Relaxed surfaces of Cs2GeCdTe4 (C2)

Miller indices refer to the conventional cell with roughly a = 13.8 Å, b = 6.9 Å, c = 8.0 Å, beta = 118.0°. A slab's termination, or an adsorbate's site, needn't be the most stable one. Unless it was free, the lattice is the bulk crystal's, which may come from another functional.

A (20-1) slab (2 Cd, 4 Cs, 2 Ge and 8 Te atoms), relaxed in r2SCAN+rVV10:
16
Lattice="6.7674 0 0 3.3837 7.5698 0 0 0 26.2934" pbc="T T F"
Cs 6.845 3.642 8.309
Te 3.175 6.155 8.335
Te 3.522 1.581 8.513
Cd 5.044 7.566 9.945
Ge 8.42 7.556 9.895
Te 6.941 6.01 11.388
Te 6.505 1.39 11.512
Cs 3.537 4.073 11.716
Cs 3.537 0.658 14.577
Te 6.505 3.342 14.782
Te 3.557 6.291 14.906
Cd 8.427 4.735 16.349
Ge 5.036 4.745 16.399
Te 3.522 3.15 17.78
Cs 6.845 1.09 17.984
Te 6.559 6.146 17.958

A (001) slab (3 Cd, 6 Cs, 3 Ge and 12 Te atoms), relaxed in r2SCAN+rVV10:
24
Lattice="6.7674 0 0 -3.3837 7.0149 0 0 0 35.2464" pbc="T T F"
Cs 3.476 3.908 8.528
Te -0.302 0.892 8.728
Te 0.091 5.075 9.854
Cd 1.617 0.068 10.65
Ge 4.983 0.009 10.667
Te 3.522 1.915 11.675
Te 3.114 6.136 12.569
Cs 0.145 3.041 13.2
Cs 3.596 0.019 15.173
Te 3.202 3.943 15.689
Te 0.221 1.118 16.755
Ge 1.718 3.063 17.623
Cd 5.103 3.063 17.623
Te 0.221 5.008 18.492
Te 3.202 2.183 19.557
Cs 3.596 6.107 20.073
Cs 0.145 3.085 22.046
Te -0.269 7.005 22.677
Te 3.522 4.211 23.572
Ge -1.784 6.117 24.58
Cd 1.617 6.058 24.597
Te 0.091 1.051 25.392
Te -0.302 5.234 26.518
Cs 3.476 2.218 26.719
